Relaxed structures from a DFT study of interstitial H near the interface of pseudomorphic Al0.25Ga0.75N on GaN(0001)

They can include metastable forms and reference structures, such as a clean host or a free molecule. Learned potentials proposed many of the starting structures, and made any amorphous part.

A periodic cell (Al20Ga140HN160, charge +1), relaxed in r2SCAN:
321
Lattice="12.7344 0 0 0 11.0283 0 0 0 25.7721" pbc="T T T"
N 0.001 1.84 0.714
N 3.185 1.838 0.668
N 6.359 1.846 0.75
N 9.563 1.847 0.714
N 1.591 4.595 0.713
N 4.778 4.595 0.713
N 7.957 4.594 0.718
N 11.144 4.597 0.715
N 0 7.354 0.667
N 3.184 7.356 0.712
N 6.367 7.354 0.668
N 9.551 7.356 0.714
N 1.593 10.11 0.713
N 4.776 10.11 0.717
N 7.96 10.1 0.75
N 11.139 10.111 0.718
Ga 1.598 0.923 1.345
Ga 3.183 3.671 1.344
Ga 1.586 6.437 1.343
Ga 4.778 6.437 1.345
Ga 7.953 6.439 1.347
Ga 11.15 6.439 1.345
Ga 0.001 9.185 1.345
Ga 4.761 0.92 1.363
Ga 7.965 0.924 1.366
Ga 11.149 0.919 1.366
Ga 0.001 3.678 1.357
Ga 6.365 3.687 1.374
Ga 9.554 3.684 1.366
Ga 3.182 9.19 1.356
Ga 6.36 9.179 1.363
Ga 9.558 9.185 1.374
N 1.594 0.921 3.297
N 4.771 0.919 3.308
N 7.96 0.921 3.311
N 11.144 0.919 3.311
N -0.001 3.677 3.304
N 3.184 3.675 3.296
N 6.367 3.68 3.316
N 9.55 3.679 3.311
N 1.59 6.435 3.295
N 4.777 6.435 3.297
N 7.957 6.436 3.299
N 11.144 6.436 3.297
N 0 9.189 3.297
N 3.183 9.191 3.304
N 6.364 9.188 3.309
N 9.553 9.19 3.316
Ga 0.003 1.839 3.943
Ga 3.181 1.84 3.946
Ga 6.365 1.839 3.946
Ga 9.553 1.84 3.949
Ga 1.593 4.597 3.937
Ga 4.771 4.598 3.942
Ga 7.959 4.6 3.948
Ga 11.145 4.599 3.943
Ga 9.551 7.35 3.944
Ga 0.001 7.353 3.941
Ga 3.183 7.352 3.937
Ga 6.366 7.351 3.947
Ga 1.591 10.111 3.938
Ga 4.773 10.109 3.946
Ga 7.958 10.108 3.946
Ga 11.146 10.109 3.947
N 0 1.839 5.894
N 3.183 1.839 5.895
N 6.366 1.839 5.896
N 9.551 1.839 5.898
N 1.592 4.596 5.889
N 4.774 4.596 5.894
N 7.959 4.597 5.898
N 11.143 4.597 5.894
N -0.001 7.353 5.892
N 3.183 7.353 5.89
N 6.367 7.352 5.896
N 9.55 7.352 5.895
N 1.591 10.11 5.891
N 4.774 10.11 5.896
N 7.958 10.11 5.896
N 11.143 10.11 5.897
Ga 1.591 0.919 6.53
Ga 4.774 0.92 6.532
Ga 7.958 0.92 6.533
Ga 11.143 0.92 6.532
Ga 0.001 3.677 6.53
Ga 3.182 3.678 6.53
Ga 6.366 3.677 6.532
Ga 9.551 3.678 6.532
Ga 1.592 6.434 6.527
Ga 4.773 6.434 6.53
Ga 7.959 6.434 6.534
Ga 11.143 6.434 6.531
Ga 0 9.191 6.53
Ga 3.182 9.19 6.53
Ga 6.366 9.191 6.532
Ga 9.55 9.191 6.532
N 1.591 0.919 8.483
N 4.775 0.919 8.485
N 7.958 0.92 8.486
N 11.142 0.919 8.485
N -0.001 3.677 8.485
N 3.183 3.677 8.483
N 6.366 3.676 8.487
N 9.55 3.677 8.485
N 1.591 6.434 8.48
N 4.774 6.434 8.483
N 7.958 6.434 8.486
N 11.141 6.434 8.483
N -0.001 9.191 8.483
N 3.183 9.191 8.485
N 6.366 9.191 8.485
N 9.55 9.191 8.487
Ga -0.001 1.837 9.118
Ga 3.183 1.839 9.116
Ga 6.366 1.837 9.12
Ga 9.55 1.839 9.118
Ga 1.592 4.597 9.116
Ga 4.773 4.596 9.118
Ga 7.959 4.596 9.12
Ga 11.141 4.596 9.118
Ga 0 7.353 9.114
Ga 3.182 7.351 9.116
Ga 6.365 7.353 9.116
Ga 9.55 7.352 9.119
Ga 1.59 10.11 9.117
Ga 4.775 10.111 9.119
Ga 7.957 10.111 9.12
Ga 11.143 10.111 9.119
N 3.183 1.838 11.069
N 6.367 1.835 11.077
N 9.549 1.838 11.072
N 12.733 1.836 11.074
N 1.593 4.598 11.071
N 4.772 4.596 11.074
N 7.96 4.595 11.077
N 11.138 4.596 11.074
N 3.182 7.35 11.072
N -0.001 7.352 11.067
N 6.365 7.354 11.069
N 9.55 7.351 11.075
N 1.588 10.111 11.072
N 4.777 10.111 11.076
N 7.955 10.112 11.078
N 11.143 10.111 11.077
Ga 1.592 0.919 11.705
Ga 4.772 0.921 11.709
Ga 7.959 0.921 11.712
Ga 11.139 0.921 11.71
Ga 0 3.677 11.694
Ga 3.181 3.675 11.705
Ga 6.365 3.676 11.698
Ga 9.55 3.674 11.71
Ga 1.589 6.434 11.707
Ga 4.774 6.435 11.705
Ga 7.956 6.435 11.704
Ga 11.144 6.435 11.706
Ga 0 9.188 11.706
Ga 3.181 9.19 11.694
Ga 6.366 9.189 11.709
Ga 9.549 9.191 11.699
N 0 3.677 13.643
N 3.179 9.189 13.643
N 1.621 0.936 13.666
N 4.744 0.939 13.674
N 7.988 0.937 13.68
N 11.109 0.939 13.674
N 3.18 3.641 13.666
N 9.55 3.639 13.675
N 6.364 3.674 13.651
N 1.559 6.451 13.668
N 4.803 6.452 13.666
N 7.926 6.451 13.665
N 11.174 6.452 13.667
N 0 9.154 13.667
N 6.367 9.155 13.674
N 9.547 9.191 13.651
Ga 0.002 1.841 14.275
Al 3.178 1.841 14.263
Ga 6.366 1.838 14.284
Al 9.549 1.838 14.274
Ga 1.59 4.596 14.28
Ga 4.769 4.597 14.274
Ga 7.957 4.598 14.273
Ga 11.146 4.597 14.275
Al 6.365 7.349 14.262
Ga 9.55 7.349 14.274
Al 0 7.352 14.267
Ga 3.18 7.352 14.279
Ga 1.59 10.11 14.278
Ga 4.769 10.107 14.272
Ga 7.957 10.11 14.284
Ga 11.145 10.108 14.273
N 3.176 1.841 16.158
N 9.546 1.836 16.184
N 0.002 1.877 16.233
N 1.559 4.578 16.24
N 4.798 4.58 16.233
N 7.926 4.583 16.231
N 11.177 4.58 16.234
N 6.364 7.346 16.159
N 0 7.352 16.164
N 3.18 7.388 16.239
N 9.551 7.382 16.233
N 1.62 10.093 16.238
N 4.736 10.088 16.231
N 11.116 10.088 16.231
N 6.367 1.872 16.261
N 7.987 10.093 16.261
Ga 1.594 0.922 16.837
Ga 4.749 0.915 16.817
Ga 7.963 0.922 16.844
Ga 11.151 0.915 16.82
Al 0.001 3.677 16.835
Ga 3.179 3.671 16.838
Al 6.362 3.693 16.816
Ga 9.552 3.687 16.82
Ga 1.584 6.436 16.84
Ga 4.774 6.436 16.836
Ga 7.952 6.44 16.836
Ga 11.151 6.437 16.836
Ga 0.002 9.181 16.838
Al 3.176 9.188 16.834
Ga 6.349 9.172 16.817
Al 9.563 9.181 16.816
N -0.001 3.675 18.73
N 6.359 3.708 18.709
N 3.178 9.19 18.729
N 9.573 9.171 18.709
N 1.621 0.936 18.798
N 4.712 0.928 18.777
N 11.131 0.93 18.778
N 3.18 3.636 18.8
N 9.555 3.664 18.778
N 1.557 6.452 18.8
N 4.799 6.453 18.797
N 7.924 6.456 18.799
N 11.181 6.453 18.798
N 6.342 9.132 18.777
N 0 9.151 18.799
N 7.988 0.938 18.891
Ga 6.278 1.895 19.314
Al 9.622 1.881 19.329
Ga 7.962 10.005 19.314
Ga 0.01 1.846 19.404
Al 3.166 1.839 19.402
Ga 1.584 4.594 19.405
Ga 4.764 4.604 19.405
Ga 7.954 4.599 19.399
Ga 11.159 4.601 19.404
Al 6.356 7.338 19.401
Ga 9.559 7.343 19.404
Al 0.002 7.353 19.404
Ga 3.177 7.36 19.405
Ga 1.594 10.106 19.405
Ga 4.757 10.1 19.399
Ga 11.145 10.104 19.4
Ga 7.951 0.915 21.242
N 9.587 1.861 21.239
N 3.183 1.837 21.293
N 6.334 1.893 21.307
N 6.366 7.353 21.292
N 12.732 7.354 21.294
N 7.989 10.054 21.307
N 12.73 1.875 21.364
N 1.557 4.576 21.364
N 4.808 4.575 21.363
N 7.926 4.572 21.36
N 11.172 4.575 21.364
N 3.183 7.391 21.364
N 9.549 7.391 21.363
N 1.623 10.091 21.364
N 4.744 10.092 21.359
N 11.104 10.094 21.36
Ga 1.596 0.922 21.972
Ga 4.758 0.916 21.972
Ga 11.141 0.917 21.976
Al -0.001 3.677 21.973
Ga 3.18 3.67 21.972
Al 6.367 3.683 21.971
Ga 9.548 3.678 21.976
Ga 1.584 6.437 21.972
Ga 4.777 6.437 21.972
Ga 7.951 6.438 21.971
Ga 11.15 6.438 21.972
Ga 0 9.182 21.971
Al 3.179 9.189 21.972
Ga 6.355 9.178 21.972
Al 9.556 9.189 21.971
H 8.009 0.949 23.158
N 1.626 0.939 23.926
N 4.744 0.942 23.925
N 11.102 0.944 23.929
N 3.183 3.636 23.927
N 9.551 3.631 23.929
N -0.001 3.677 23.865
N 6.367 3.67 23.862
N 7.923 6.45 23.927
N 1.556 6.456 23.926
N 4.809 6.454 23.925
N 11.177 6.456 23.926
N 3.186 9.194 23.863
N 6.37 9.151 23.925
N 9.544 9.194 23.862
N 12.73 9.154 23.926
N 7.996 0.941 24.167
Ga 0.007 1.845 24.538
Al 3.178 1.84 24.545
Ga 1.588 4.596 24.536
Ga 4.774 4.598 24.536
Ga 7.955 4.592 24.543
Ga 11.152 4.6 24.538
Al 6.364 7.346 24.545
Al 0.001 7.355 24.544
Ga 3.182 7.359 24.535
Ga 9.553 7.351 24.537
Ga 1.595 10.107 24.536
Ga 4.769 10.107 24.542
Ga 11.138 10.108 24.542
Ga 6.315 1.873 24.594
Al 9.605 1.87 24.614
Ga 7.962 10.047 24.594

A periodic cell (Al20Ga140HN160, charge +1), relaxed in r2SCAN:
321
Lattice="12.7344 0 0 0 11.0283 0 0 0 25.7721" pbc="T T T"
N 0 1.839 0.709
N 3.184 1.833 0.665
N 6.359 1.829 0.738
N 9.548 1.84 0.671
N 1.6 4.589 0.705
N 4.795 4.583 0.696
N 7.965 4.606 0.738
N 11.148 4.593 0.708
N 0.005 7.349 0.662
N 3.192 7.345 0.705
N 6.372 7.353 0.665
N 9.555 7.357 0.711
N 1.596 10.104 0.708
N 4.772 10.104 0.711
N 7.962 10.109 0.709
N 11.143 10.11 0.709
Ga 1.592 0.916 1.342
Ga 11.141 0.92 1.344
Ga 3.183 3.659 1.345
Ga 1.589 6.433 1.34
Ga 4.789 6.44 1.345
Ga 11.153 6.437 1.342
Ga 0.001 9.182 1.34
Ga 6.368 9.187 1.346
Ga 4.752 0.908 1.366
Ga 7.975 0.914 1.358
Ga 0.005 3.673 1.353
Ga 6.378 3.671 1.364
Ga 9.567 3.666 1.357
Ga 7.96 6.458 1.366
Ga 3.181 9.183 1.354
Ga 9.556 9.194 1.356
N 1.595 0.918 3.292
N 4.771 0.916 3.305
N 7.962 0.918 3.3
N 11.142 0.92 3.294
N 0.003 3.675 3.298
N 3.189 3.673 3.29
N 6.371 3.674 3.3
N 9.554 3.673 3.3
N 1.593 6.432 3.29
N 4.781 6.429 3.29
N 7.96 6.437 3.305
N 11.146 6.433 3.292
N 0.001 9.187 3.291
N 3.185 9.186 3.3
N 6.368 9.187 3.295
N 9.552 9.191 3.301
Ga 0.001 1.836 3.937
Ga 3.181 1.837 3.945
Ga 6.368 1.834 3.943
Ga 9.554 1.836 3.946
Ga 1.595 4.595 3.936
Ga 4.777 4.593 3.941
Ga 7.964 4.596 3.943
Ga 11.147 4.596 3.94
Ga 3.184 7.348 3.936
Ga 0.003 7.352 3.938
Ga 6.367 7.353 3.946
Ga 9.557 7.353 3.942
Ga 1.592 10.107 3.936
Ga 4.776 10.104 3.943
Ga 7.96 10.106 3.942
Ga 11.146 10.109 3.937
N 0.001 1.837 5.887
N 3.183 1.838 5.891
N 6.368 1.837 5.89
N 9.552 1.837 5.893
N 1.594 4.594 5.886
N 4.777 4.594 5.888
N 7.96 4.595 5.89
N 11.144 4.595 5.888
N 3.185 7.35 5.886
N 0.002 7.351 5.888
N 6.367 7.352 5.892
N 9.553 7.352 5.891
N 1.593 10.108 5.886
N 4.776 10.108 5.891
N 7.959 10.108 5.891
N 11.144 10.109 5.887
Ga 1.591 0.917 6.53
Ga 4.775 0.918 6.531
Ga 7.959 0.918 6.532
Ga 11.144 0.918 6.53
Ga 0.002 3.675 6.529
Ga 3.184 3.676 6.531
Ga 6.368 3.675 6.532
Ga 9.553 3.676 6.531
Ga 1.593 6.432 6.528
Ga 4.775 6.432 6.531
Ga 7.961 6.433 6.531
Ga 11.145 6.433 6.53
Ga 0.001 9.19 6.528
Ga 3.183 9.188 6.53
Ga 6.367 9.19 6.533
Ga 9.552 9.19 6.531
N 1.591 0.919 8.48
N 4.775 0.919 8.481
N 7.958 0.919 8.482
N 11.143 0.919 8.48
N 0 3.676 8.482
N 3.183 3.676 8.48
N 6.367 3.676 8.484
N 9.551 3.676 8.481
N 1.592 6.433 8.479
N 4.775 6.433 8.481
N 7.959 6.433 8.481
N 11.142 6.433 8.48
N 0 9.19 8.479
N 3.183 9.19 8.482
N 6.367 9.19 8.482
N 9.55 9.191 8.483
Ga 0 1.837 9.119
Ga 3.183 1.838 9.117
Ga 6.367 1.837 9.121
Ga 9.551 1.838 9.118
Ga 1.593 4.596 9.119
Ga 4.774 4.596 9.121
Ga 7.96 4.596 9.12
Ga 11.142 4.596 9.12
Ga 0 7.352 9.117
Ga 3.183 7.351 9.12
Ga 6.367 7.352 9.118
Ga 9.551 7.351 9.12
Ga 1.59 10.11 9.119
Ga 4.776 10.11 9.12
Ga 7.958 10.11 9.121
Ga 11.144 10.11 9.12
N 3.182 1.839 11.069
N 6.366 1.836 11.074
N 9.55 1.839 11.069
N 12.733 1.836 11.073
N 1.593 4.597 11.073
N 4.772 4.597 11.074
N 7.96 4.597 11.074
N 11.139 4.597 11.073
N 3.182 7.35 11.073
N -0.001 7.353 11.068
N 6.366 7.353 11.069
N 9.55 7.35 11.074
N 1.588 10.111 11.073
N 4.776 10.111 11.074
N 7.956 10.111 11.074
N 11.144 10.111 11.073
Ga 1.591 0.92 11.711
Ga 4.772 0.92 11.711
Ga 7.959 0.921 11.712
Ga 11.14 0.92 11.711
Ga 3.182 3.675 11.711
Ga 6.366 3.677 11.701
Ga 9.55 3.675 11.711
Ga 12.733 3.676 11.7
Ga 1.589 6.435 11.711
Ga 4.775 6.435 11.711
Ga 7.956 6.435 11.711
Ga 11.143 6.435 11.711
Ga 3.182 9.191 11.7
Ga 6.366 9.189 11.711
Ga 9.55 9.191 11.7
Ga 12.733 9.189 11.711
N 6.365 3.677 13.649
N 12.731 3.677 13.647
N 3.181 9.191 13.647
N 9.549 9.192 13.648
N 1.62 0.938 13.671
N 4.742 0.938 13.672
N 7.987 0.938 13.672
N 11.109 0.938 13.671
N 3.181 3.642 13.672
N 9.548 3.642 13.672
N 1.558 6.452 13.671
N 4.804 6.452 13.672
N 7.926 6.452 13.672
N 11.171 6.452 13.671
N 6.365 9.156 13.671
N 12.732 9.156 13.671
Al 3.18 1.839 14.27
Ga 6.365 1.839 14.284
Al 9.549 1.839 14.271
Ga 12.732 1.839 14.284
Ga 1.588 4.596 14.283
Ga 4.773 4.596 14.284
Ga 7.957 4.596 14.284
Ga 11.141 4.597 14.283
Ga 3.18 7.354 14.283
Al 6.365 7.354 14.27
Ga 9.549 7.354 14.283
Al 12.732 7.354 14.272
Ga 1.589 10.11 14.283
Ga 4.772 10.11 14.283
Ga 7.957 10.11 14.283
Ga 11.14 10.111 14.284
N 3.179 1.839 16.166
N 9.548 1.84 16.168
N 6.364 1.875 16.245
N 12.73 1.875 16.243
N 1.556 4.579 16.242
N 4.802 4.579 16.245
N 7.925 4.579 16.245
N 11.17 4.58 16.243
N 3.179 7.39 16.242
N 6.364 7.355 16.166
N 9.549 7.39 16.242
N 12.731 7.354 16.168
N 1.619 10.093 16.242
N 4.741 10.092 16.242
N 7.987 10.093 16.243
N 11.109 10.094 16.243
Ga 1.593 0.923 16.841
Ga 4.764 0.922 16.837
Ga 7.963 0.923 16.838
Ga 11.133 0.924 16.842
Ga 3.177 3.67 16.836
Al 6.363 3.678 16.837
Ga 9.549 3.67 16.839
Al 12.73 3.677 16.837
Ga 1.582 6.438 16.84
Ga 4.777 6.442 16.836
Ga 7.951 6.441 16.837
Ga 11.146 6.439 16.841
Al 3.179 9.192 16.837
Ga 6.364 9.186 16.84
Al 9.549 9.193 16.838
Ga 12.731 9.185 16.841
N 6.361 3.679 18.738
N 12.729 3.677 18.733
N 3.178 9.192 18.732
N 9.548 9.194 18.733
N 1.618 0.939 18.802
N 4.734 0.937 18.799
N 7.99 0.939 18.802
N 11.104 0.941 18.804
N 3.174 3.638 18.799
N 9.549 3.64 18.802
N 1.555 6.454 18.802
N 4.804 6.459 18.799
N 7.924 6.459 18.8
N 11.172 6.455 18.803
N 6.363 9.155 18.802
N 12.73 9.154 18.803
Al 3.176 1.837 19.396
Ga 6.361 1.837 19.383
Al 9.547 1.841 19.402
Ga 12.729 1.846 19.401
Ga 1.578 4.594 19.398
Ga 4.764 4.601 19.375
Ga 7.957 4.601 19.383
Ga 11.146 4.596 19.399
Ga 3.177 7.362 19.397
Al 6.365 7.357 19.396
Ga 9.551 7.363 19.399
Al 12.731 7.355 19.401
Ga 1.592 10.108 19.401
Ga 4.764 10.105 19.398
Ga 7.962 10.107 19.398
Ga 11.135 10.109 19.401
N 3.177 1.838 21.292
N 9.541 1.844 21.3
N 4.782 4.59 21.348
N 6.365 7.356 21.293
N 12.732 7.354 21.294
N 6.356 1.877 21.352
N 12.728 1.877 21.364
N 1.553 4.577 21.363
N 7.92 4.585 21.353
N 11.171 4.58 21.365
N 3.18 7.392 21.363
N 9.55 7.395 21.363
N 1.621 10.092 21.364
N 4.738 10.09 21.363
N 7.987 10.093 21.365
N 11.107 10.095 21.364
Al 6.335 3.695 21.843
Ga 3.17 3.666 21.948
Ga 4.777 6.448 21.949
Ga 1.589 0.921 21.963
Ga 4.759 0.919 21.953
Ga 7.957 0.919 21.955
Ga 11.131 0.925 21.965
Ga 9.551 3.678 21.955
Al 12.73 3.675 21.963
Ga 1.581 6.438 21.961
Ga 7.953 6.447 21.954
Ga 11.148 6.442 21.964
Al 3.177 9.191 21.962
Ga 6.362 9.187 21.962
Al 9.551 9.196 21.963
Ga 12.73 9.185 21.964
H 7.349 3.107 23.555
N 6.481 3.612 23.8
N 1.62 0.937 23.923
N 4.712 0.915 23.92
N 11.099 0.947 23.925
N 7.974 0.951 23.93
N 3.207 3.625 23.916
N 9.536 3.648 23.93
N 0.005 3.673 23.859
N 1.561 6.446 23.922
N 4.831 6.435 23.916
N 7.935 6.489 23.92
N 11.18 6.455 23.924
N 12.732 9.15 23.924
N 3.178 9.176 23.858
N 6.363 9.153 23.924
N 9.554 9.204 23.858
Al 3.169 1.825 24.543
Ga 12.73 1.839 24.531
Ga 1.584 4.591 24.529
Ga 11.162 4.596 24.53
Al 0.004 7.353 24.538
Ga 3.178 7.352 24.529
Al 6.373 7.365 24.544
Ga 9.573 7.384 24.533
Ga 1.591 10.103 24.53
Ga 4.755 10.079 24.534
Ga 7.967 10.1 24.531
Ga 11.144 10.115 24.531
Ga 6.308 1.705 24.606
Al 9.55 1.84 24.551
Ga 4.713 4.629 24.555
Ga 8.048 4.712 24.605

A periodic cell (Al20Ga140HN160, charge +1), relaxed in r2SCAN:
321
Lattice="12.7344 0 0 0 11.0283 0 0 0 25.7721" pbc="T T T"
N 3.18 1.836 0.664
N 6.366 1.84 0.717
N 9.555 1.824 0.689
N 12.731 1.834 0.711
N 1.577 4.589 0.704
N 4.769 4.592 0.708
N 7.946 4.604 0.742
N 11.12 4.581 0.689
N 12.723 7.342 0.659
N 3.175 7.351 0.708
N 6.36 7.353 0.666
N 9.543 7.353 0.712
N 1.588 10.104 0.708
N 4.768 10.108 0.71
N 7.957 10.106 0.71
N 11.139 10.102 0.712
Ga 1.598 0.916 1.343
Ga 4.763 0.919 1.345
Ga 3.174 3.666 1.341
Ga 1.581 6.432 1.339
Ga 4.772 6.436 1.342
Ga 11.137 6.438 1.345
Ga 6.358 9.187 1.345
Ga 12.733 9.177 1.343
Ga 7.953 0.912 1.356
Ga 11.149 0.907 1.362
Ga 6.346 3.67 1.37
Ga 9.536 3.659 1.351
Ga 12.73 3.665 1.354
Ga 7.944 6.457 1.367
Ga 3.179 9.187 1.352
Ga 9.547 9.192 1.358
N 1.589 0.918 3.293
N 4.769 0.919 3.294
N 7.956 0.917 3.3
N 11.139 0.915 3.303
N 3.176 3.672 3.291
N 6.36 3.674 3.308
N 9.544 3.671 3.293
N 12.724 3.674 3.296
N 1.584 6.431 3.289
N 4.772 6.432 3.293
N 7.951 6.436 3.306
N 11.137 6.428 3.289
N 3.179 9.188 3.299
N 6.362 9.187 3.295
N 9.547 9.188 3.303
N 12.73 9.183 3.292
Ga 3.179 1.836 3.94
Ga 6.361 1.834 3.943
Ga 9.547 1.834 3.945
Ga 12.733 1.835 3.941
Ga 1.586 4.594 3.935
Ga 4.765 4.596 3.94
Ga 7.953 4.595 3.943
Ga 11.135 4.592 3.941
Ga 3.177 7.35 3.935
Ga 12.73 7.348 3.939
Ga 6.357 7.354 3.946
Ga 9.548 7.351 3.943
Ga 1.587 10.106 3.936
Ga 4.77 10.108 3.938
Ga 7.953 10.106 3.942
Ga 11.141 10.104 3.942
N 3.18 1.837 5.889
N 6.364 1.836 5.891
N 9.547 1.837 5.892
N 12.732 1.837 5.889
N 1.587 4.593 5.885
N 4.77 4.594 5.889
N 7.956 4.594 5.89
N 11.138 4.593 5.888
N 12.73 7.349 5.888
N 3.179 7.35 5.886
N 6.362 7.351 5.893
N 9.548 7.35 5.891
N 1.587 10.108 5.887
N 4.772 10.108 5.888
N 7.955 10.107 5.891
N 11.14 10.107 5.891
Ga 1.589 0.917 6.529
Ga 4.771 0.917 6.53
Ga 7.955 0.917 6.532
Ga 11.14 0.917 6.53
Ga 3.179 3.675 6.529
Ga 6.362 3.675 6.531
Ga 9.547 3.675 6.532
Ga 12.731 3.675 6.53
Ga 1.588 6.431 6.528
Ga 4.769 6.432 6.531
Ga 7.955 6.432 6.531
Ga 11.139 6.431 6.531
Ga 3.18 9.188 6.528
Ga 6.362 9.19 6.532
Ga 9.547 9.189 6.532
Ga 12.732 9.188 6.53
N 1.589 0.918 8.48
N 4.773 0.918 8.481
N 7.957 0.918 8.482
N 11.141 0.918 8.481
N 3.181 3.676 8.48
N 6.364 3.676 8.483
N 9.548 3.676 8.482
N 12.732 3.676 8.483
N 1.589 6.432 8.479
N 4.772 6.433 8.481
N 7.957 6.433 8.481
N 11.14 6.432 8.481
N 3.181 9.19 8.481
N 6.365 9.19 8.482
N 9.548 9.19 8.484
N 12.732 9.189 8.48
Ga 3.181 1.838 9.117
Ga 6.365 1.836 9.12
Ga 9.549 1.837 9.118
Ga 12.733 1.836 9.12
Ga 1.591 4.595 9.12
Ga 4.771 4.595 9.12
Ga 7.958 4.595 9.121
Ga 11.139 4.595 9.121
Ga 3.181 7.351 9.119
Ga 6.365 7.352 9.118
Ga 9.549 7.35 9.121
Ga 12.733 7.351 9.117
Ga 1.589 10.109 9.119
Ga 4.774 10.109 9.12
Ga 7.955 10.11 9.121
Ga 11.142 10.109 9.12
N -0.001 1.836 11.074
N 3.183 1.839 11.068
N 6.367 1.836 11.074
N 9.55 1.839 11.07
N 1.593 4.597 11.073
N 4.772 4.597 11.074
N 7.961 4.597 11.075
N 11.14 4.597 11.075
N 9.55 7.35 11.075
N -0.001 7.352 11.068
N 3.183 7.35 11.073
N 6.367 7.353 11.069
N 1.589 10.111 11.073
N 4.777 10.111 11.073
N 7.956 10.111 11.075
N 11.144 10.111 11.074
Ga 1.593 0.92 11.71
Ga 4.773 0.92 11.711
Ga 7.96 0.921 11.712
Ga 11.14 0.92 11.711
Ga 0 3.677 11.7
Ga 3.183 3.675 11.711
Ga 6.366 3.677 11.701
Ga 9.55 3.675 11.712
Ga 1.59 6.435 11.711
Ga 4.776 6.435 11.711
Ga 7.956 6.434 11.712
Ga 11.144 6.435 11.711
Ga 0 9.189 11.71
Ga 3.183 9.191 11.7
Ga 6.366 9.189 11.711
Ga 9.55 9.191 11.7
N 0.001 3.678 13.649
N 6.368 3.678 13.649
N 3.184 9.191 13.648
N 9.551 9.192 13.647
N 1.624 0.938 13.671
N 4.745 0.938 13.671
N 7.991 0.939 13.672
N 11.112 0.938 13.672
N 3.185 3.641 13.671
N 9.551 3.642 13.673
N 1.562 6.452 13.671
N 4.807 6.452 13.671
N 7.928 6.452 13.672
N 11.174 6.452 13.672
N 0.001 9.156 13.671
N 6.367 9.156 13.671
Ga 0.002 1.839 14.282
Al 3.185 1.839 14.272
Ga 6.367 1.84 14.284
Al 9.552 1.839 14.273
Ga 1.594 4.597 14.283
Ga 4.776 4.597 14.284
Ga 7.959 4.596 14.284
Ga 11.144 4.596 14.284
Al 0.002 7.354 14.27
Ga 3.185 7.354 14.284
Al 6.367 7.354 14.271
Ga 9.551 7.354 14.282
Ga 1.593 10.111 14.283
Ga 4.776 10.111 14.284
Ga 7.959 10.11 14.283
Ga 11.143 10.11 14.282
N 3.187 1.84 16.168
N 9.553 1.84 16.171
N 0.004 1.875 16.241
N 6.369 1.876 16.243
N 1.565 4.58 16.241
N 4.808 4.58 16.243
N 7.93 4.579 16.246
N 11.176 4.58 16.246
N 0.004 7.355 16.166
N 3.186 7.39 16.243
N 6.368 7.355 16.168
N 9.552 7.391 16.242
N 1.625 10.094 16.242
N 4.746 10.094 16.243
N 7.991 10.093 16.243
N 11.114 10.092 16.242
Ga 1.602 0.924 16.84
Ga 4.771 0.924 16.842
Ga 7.965 0.923 16.839
Ga 11.142 0.923 16.837
Al 0.006 3.676 16.832
Ga 3.187 3.671 16.841
Al 6.367 3.678 16.836
Ga 9.553 3.671 16.839
Ga 1.589 6.439 16.84
Ga 4.782 6.439 16.841
Ga 7.954 6.442 16.837
Ga 11.151 6.443 16.834
Ga 0.003 9.186 16.84
Al 3.186 9.192 16.838
Ga 6.368 9.186 16.841
Al 9.552 9.194 16.836
N 0.01 3.676 18.728
N 6.367 3.678 18.733
N 3.186 9.193 18.733
N 9.553 9.194 18.733
N 1.63 0.941 18.802
N 4.747 0.941 18.804
N 7.993 0.939 18.802
N 11.116 0.938 18.798
N 3.188 3.64 18.803
N 9.556 3.642 18.81
N 1.562 6.454 18.802
N 4.81 6.455 18.803
N 7.927 6.459 18.801
N 11.179 6.462 18.798
N 0.004 9.156 18.801
N 6.368 9.155 18.803
Ga 0.006 1.843 19.397
Al 3.188 1.84 19.401
Ga 6.37 1.847 19.402
Al 9.556 1.83 19.385
Ga 1.594 4.595 19.399
Ga 4.781 4.596 19.4
Ga 7.948 4.601 19.383
Ga 11.166 4.603 19.369
Al 0.006 7.358 19.397
Ga 3.186 7.362 19.401
Al 6.366 7.357 19.4
Ga 9.552 7.364 19.395
Ga 1.602 10.109 19.4
Ga 4.771 10.11 19.402
Ga 7.965 10.107 19.399
Ga 11.142 10.106 19.399
N 3.188 1.84 21.294
N 9.56 1.836 21.285
N 11.204 4.595 21.346
N 0.004 7.356 21.292
N 6.368 7.356 21.295
N 0.004 1.876 21.362
N 6.375 1.882 21.37
N 1.564 4.577 21.364
N 4.812 4.581 21.365
N 7.934 4.582 21.359
N 3.185 7.393 21.364
N 9.551 7.394 21.362
N 1.627 10.093 21.363
N 4.744 10.095 21.364
N 7.995 10.093 21.364
N 11.112 10.091 21.363
Ga 9.592 3.691 21.814
Ga 11.153 6.454 21.948
Ga 1.605 0.922 21.963
Ga 4.772 0.925 21.966
Ga 7.968 0.918 21.958
Ga 11.147 0.918 21.961
Al 0.013 3.673 21.953
Ga 3.187 3.669 21.96
Al 6.365 3.684 21.96
Ga 1.589 6.439 21.961
Ga 4.78 6.442 21.965
Ga 7.952 6.447 21.957
Ga 0.006 9.187 21.961
Al 3.185 9.193 21.966
Ga 6.365 9.188 21.963
Al 9.553 9.195 21.965
H 8.56 3.118 23.549
N 1.629 0.937 23.923
N 4.744 0.946 23.926
N 8.005 0.944 23.929
N 11.128 0.917 23.925
N 3.175 3.633 23.921
N 9.435 3.556 23.88
N 6.379 3.686 23.867
N 12.709 3.665 23.854
N 1.55 6.447 23.922
N 11.159 6.446 23.915
N 4.806 6.455 23.925
N 7.914 6.488 23.923
N 0.002 9.14 23.921
N 3.182 9.19 23.861
N 6.36 9.162 23.922
N 9.551 9.194 23.861
Ga 0.01 1.826 24.537
Al 3.183 1.836 24.54
Ga 6.361 1.839 24.544
Ga 1.59 4.592 24.528
Ga 4.761 4.596 24.53
Ga 11.216 4.639 24.55
Al 0.003 7.352 24.537
Ga 3.177 7.358 24.53
Al 6.345 7.377 24.542
Ga 9.543 7.374 24.538
Ga 1.597 10.104 24.53
Ga 4.764 10.114 24.532
Ga 7.955 10.1 24.532
Ga 11.15 10.085 24.535
Al 9.591 1.729 24.599
Ga 7.857 4.707 24.611
